Relaxed structures: Pc Ag2ZnSiS4(010) on I4/mmm SnF4(001)

2 cells of Ag2ZnSiS4(010) on 6 of SnF4(001), with [101] along [100]; the film is strained by +3.5% and −4.8% in the plane and +0.5% along its normal. The learned potential PET-MAD placed the film on the substrate, for up to three pairs of terminations. DFT then relaxed up to 6 Å on each side of the interface, with the rest of the substrate held and the rest of the film rigid, and the same atoms of each slab alone.

The interface (24 Ag, 120 F, 48 S, 12 Si, 30 Sn and 12 Zn atoms), relaxed in r2SCAN+rVV10:
246
Lattice="8.1294 0 0 0 12.1941 0 0 0 53.76" pbc="T T F"
F 4.053 0 7.399
F 8.118 0 7.399
F 4.053 4.065 7.399
F 8.118 4.065 7.399
F 4.053 8.13 7.399
F 8.118 8.13 7.399
F 4.063 2.03 9.261
F 8.128 2.03 9.261
F 2.028 4.061 9.262
Sn 4.061 4.061 9.276
F 6.093 4.061 9.262
Sn 8.126 4.061 9.276
F 4.063 6.095 9.261
F 8.128 6.095 9.261
F 2.028 8.126 9.262
Sn 4.061 8.126 9.276
F 6.093 8.126 9.262
Sn 8.126 8.126 9.276
F 4.063 10.159 9.261
F 8.128 10.159 9.261
F 2.028 12.191 9.262
Sn 4.061 12.19 9.276
F 6.093 12.191 9.262
Sn 8.126 12.19 9.276
F 4.061 0.003 11.167
F 8.125 0.003 11.167
F 4.061 4.067 11.167
F 8.125 4.067 11.167
F 4.061 8.132 11.167
F 8.125 8.132 11.167
F 2.03 2.034 11.3
F 6.095 2.034 11.3
F 2.03 6.099 11.3
F 6.095 6.099 11.3
F 2.03 10.163 11.3
F 6.095 10.163 11.3
F 2.032 0 13.191
F 6.097 0 13.191
F 0 2.032 13.191
Sn 2.032 2.032 13.191
F 4.065 2.032 13.191
Sn 6.097 2.032 13.191
F 2.032 4.065 13.191
F 6.097 4.065 13.191
F 0 6.097 13.191
Sn 2.032 6.097 13.191
F 4.065 6.097 13.191
Sn 6.097 6.097 13.191
F 2.032 8.129 13.191
F 6.097 8.129 13.191
F 0 10.162 13.191
Sn 2.032 10.162 13.191
F 4.065 10.162 13.191
Sn 6.097 10.162 13.191
F 0 0 15.094
F 4.065 0 15.094
F 2.032 2.032 15.091
F 6.097 2.032 15.091
F 0 4.065 15.094
F 4.065 4.065 15.094
F 2.032 6.097 15.091
F 6.097 6.097 15.091
F 0 8.129 15.094
F 4.065 8.129 15.094
F 2.032 10.162 15.091
F 6.097 10.162 15.091
Sn 0 0 16.994
F 2.032 0 16.994
Sn 4.065 0 16.994
F 6.097 0 16.994
F 0 2.032 16.994
F 4.065 2.032 16.994
Sn 0 4.065 16.994
F 2.032 4.065 16.994
Sn 4.065 4.065 16.994
F 6.097 4.065 16.994
F 0 6.097 16.994
F 4.065 6.097 16.994
Sn 0 8.129 16.994
F 2.032 8.129 16.994
Sn 4.065 8.129 16.994
F 6.097 8.129 16.994
F 0 10.162 16.994
F 4.065 10.162 16.994
F 0 0 18.894
F 4.065 0 18.894
F 2.032 2.032 18.897
F 6.097 2.032 18.897
F 0 4.065 18.894
F 4.065 4.065 18.894
F 2.032 6.097 18.897
F 6.097 6.097 18.897
F 0 8.129 18.894
F 4.065 8.129 18.894
F 2.032 10.162 18.897
F 6.097 10.162 18.897
F 2.032 0 20.797
F 6.097 0 20.797
F 0 2.032 20.797
Sn 2.032 2.032 20.797
F 4.065 2.032 20.797
Sn 6.097 2.032 20.797
F 2.032 4.065 20.797
F 6.097 4.065 20.797
F 0 6.097 20.797
Sn 2.032 6.097 20.797
F 4.065 6.097 20.797
Sn 6.097 6.097 20.797
F 2.032 8.129 20.797
F 6.097 8.129 20.797
F 0 10.162 20.797
Sn 2.032 10.162 20.797
F 4.065 10.162 20.797
Sn 6.097 10.162 20.797
F 2.005 2.024 22.688
F 6.118 2.027 22.688
F 0.046 4.122 22.715
F 3.995 4.17 22.669
F 2.025 6.127 22.695
F 6.105 6.132 22.691
F 2.025 10.141 22.695
F 6.101 10.134 22.693
F 4.03 12.074 22.708
F 0.052 8.145 22.848
F 4.051 8.143 22.828
F 0.015 12.119 22.752
F 4.033 2.032 24.334
F 6.082 4.125 24.5
Sn 4.043 0.018 24.591
Sn 8.106 0 24.638
F 0.007 2.027 24.552
Sn 4.046 4.05 24.552
Sn 8.106 4.058 24.6
F 6.081 12.146 24.608
F 2.009 4.067 24.724
Sn 0.026 8.126 24.733
Sn 4.09 8.13 24.711
F 6.127 8.124 24.716
F 2.005 12.169 24.724
F 0.033 6.088 24.768
F 4.042 6.078 24.775
F 2.055 8.141 24.838
F 0.006 10.164 24.837
F 4.061 10.181 24.813
F 4.114 0.389 26.428
F 4.209 3.7 26.386
F 8.005 0.183 26.516
F 7.921 3.908 26.467
F 4.193 8.106 26.59
F 8.102 8.08 26.626
S 2.097 5 28.17
S 2.099 10.95 28.197
S 5.624 5.187 28.623
S 5.611 11.147 28.682
Ag 1.527 1.011 28.995
Ag 1.463 7.191 28.991
Zn 5.633 1.122 29.242
S 3.727 2.312 29.162
Zn 5.605 7.3 29.314
Si 3.749 4.461 29.352
Ag 8.096 4.635 29.46
S 3.661 8.371 29.527
Si 3.725 10.507 29.456
Ag 0.002 10.745 29.539
S 7.608 2.088 29.892
S 7.585 8.23 29.949
S 3.583 4.985 31.457
S 3.551 11.221 31.494
Ag 3.779 1.561 31.609
Si 7.789 1.395 31.924
Ag 3.839 7.479 31.909
Si 7.814 7.491 31.947
S 7.883 5.372 31.968
S 7.858 11.468 32.008
S 1.474 2.139 32.738
Zn 1.724 4.448 32.733
Ag 5.66 4.489 32.745
Zn 1.725 10.559 32.737
Ag 5.595 10.594 32.732
S 1.493 8.246 32.758
S 6 1.987 32.938
S 6.054 8.121 32.99
S 1.927 4.989 35.022
S 1.927 11.086 35.022
Ag 1.603 1.365 35.169
Zn 5.783 1.397 35.198
S 5.491 5.2 35.195
Ag 1.603 7.462 35.169
Zn 5.783 7.494 35.198
S 5.491 11.297 35.195
S 3.812 2.311 35.935
S 3.812 8.408 35.935
Si 3.708 4.423 36.05
Si 3.708 10.52 36.05
Ag 7.768 4.508 36.188
Ag 7.768 10.605 36.188
S 7.66 1.994 36.421
S 7.66 8.091 36.421
S 3.589 5.046 38.087
S 3.589 11.143 38.087
Ag 3.714 1.463 38.327
Ag 3.714 7.56 38.327
Si 7.776 1.375 38.459
Si 7.776 7.472 38.459
S 7.875 5.36 38.576
S 7.875 11.457 38.576
S 1.431 2.152 39.31
Zn 1.716 4.446 39.313
Ag 5.662 4.41 39.337
S 1.431 8.249 39.31
Zn 1.716 10.543 39.313
Ag 5.662 10.508 39.337
S 5.996 1.939 39.49
S 5.996 8.036 39.49
S 1.928 5.014 41.559
S 1.928 11.111 41.559
S 5.55 5.215 41.748
S 5.55 11.312 41.748
Ag 1.591 1.403 41.752
Zn 5.813 1.429 41.779
Ag 1.591 7.5 41.752
Zn 5.813 7.527 41.779
S 3.817 2.333 42.505
Si 3.738 4.453 42.547
S 3.817 8.43 42.505
Si 3.738 10.55 42.547
Ag 7.827 4.533 42.884
Ag 7.827 10.63 42.884
S 7.672 1.995 43.039
S 7.672 8.092 43.039
S 3.534 5.203 44.547
S 3.534 11.3 44.547
Ag 4.053 1.629 45.007
Ag 4.053 7.726 45.007
Si 7.806 1.423 45.137
Si 7.806 7.52 45.137
Zn 1.583 4.226 45.18
Zn 1.583 10.323 45.18
S 7.802 5.385 45.317
S 7.802 11.482 45.317
Ag 5.571 4.107 45.379
Ag 5.571 10.204 45.379
S 1.544 2.119 45.895
S 1.544 8.216 45.895
S 6.169 1.942 46.34
S 6.169 8.039 46.34

The strained slab of Pc Ag2ZnSiS4(010) alone (24 Ag, 48 S, 12 Si and 12 Zn atoms), relaxed in r2SCAN+rVV10:
96
Lattice="8.1294 0 0 0 12.1941 0 0 0 32" pbc="T T F"
S 2.09 4.95 6.926
S 2.09 11.048 6.926
S 5.613 5.136 7.363
S 5.612 11.233 7.363
Ag 1.539 1.04 7.875
S 3.744 2.306 7.937
Ag 1.539 7.137 7.875
S 3.744 8.403 7.937
Zn 5.654 1.148 8.085
Si 3.736 4.446 8.123
Zn 5.654 7.245 8.085
Si 3.735 10.543 8.123
Ag 8.108 4.654 8.261
Ag 8.108 10.751 8.261
S 7.618 2.117 8.695
S 7.618 8.214 8.695
S 3.606 5.025 10.215
S 3.606 11.122 10.215
Ag 3.765 1.467 10.371
Ag 3.765 7.564 10.371
Si 7.809 1.385 10.702
Si 7.809 7.482 10.702
S 7.891 5.362 10.752
S 7.891 11.459 10.752
S 1.501 2.134 11.499
Zn 1.755 4.45 11.478
Ag 5.662 4.444 11.494
S 1.501 8.231 11.499
Zn 1.755 10.547 11.478
Ag 5.662 10.541 11.494
S 6.002 1.955 11.693
S 6.002 8.052 11.693
S 1.933 4.967 13.767
S 1.933 11.064 13.767
Ag 1.609 1.342 13.914
Zn 5.79 1.375 13.944
S 5.497 5.178 13.941
Ag 1.609 7.439 13.914
Zn 5.79 7.472 13.944
S 5.497 11.275 13.941
S 3.818 2.289 14.68
S 3.818 8.386 14.68
Si 3.715 4.4 14.795
Si 3.715 10.498 14.795
Ag 7.774 4.485 14.933
Ag 7.774 10.582 14.933
S 7.666 1.972 15.166
S 7.666 8.069 15.166
S 3.595 5.024 16.833
S 3.595 11.121 16.833
Ag 3.72 1.441 17.072
Ag 3.72 7.538 17.072
Si 7.782 1.353 17.205
Si 7.782 7.45 17.205
S 7.881 5.338 17.321
S 7.881 11.434 17.321
S 1.437 2.13 18.055
Zn 1.722 4.424 18.058
Ag 5.668 4.388 18.083
S 1.437 8.227 18.055
Zn 1.722 10.521 18.058
Ag 5.668 10.485 18.083
S 6.002 1.917 18.235
S 6.002 8.014 18.235
S 1.935 4.992 20.304
S 1.935 11.089 20.304
Ag 1.597 1.381 20.497
Zn 5.819 1.407 20.524
S 5.557 5.193 20.494
Ag 1.597 7.478 20.497
Zn 5.819 7.505 20.524
S 5.557 11.29 20.494
S 3.823 2.311 21.251
Si 3.745 4.431 21.293
S 3.823 8.408 21.251
Si 3.745 10.528 21.293
Ag 7.833 4.511 21.629
Ag 7.833 10.608 21.629
S 7.678 1.973 21.784
S 7.678 8.07 21.784
S 3.541 5.181 23.292
S 3.541 11.278 23.292
Ag 4.059 1.607 23.752
Ag 4.059 7.704 23.752
Si 7.812 1.401 23.882
Zn 1.589 4.204 23.925
Si 7.812 7.498 23.882
Zn 1.589 10.301 23.925
Ag 5.577 4.085 24.125
S 7.808 5.362 24.062
Ag 5.577 10.182 24.125
S 7.808 11.46 24.062
S 1.55 2.096 24.641
S 1.55 8.193 24.641
S 6.175 1.919 25.085
S 6.175 8.017 25.085
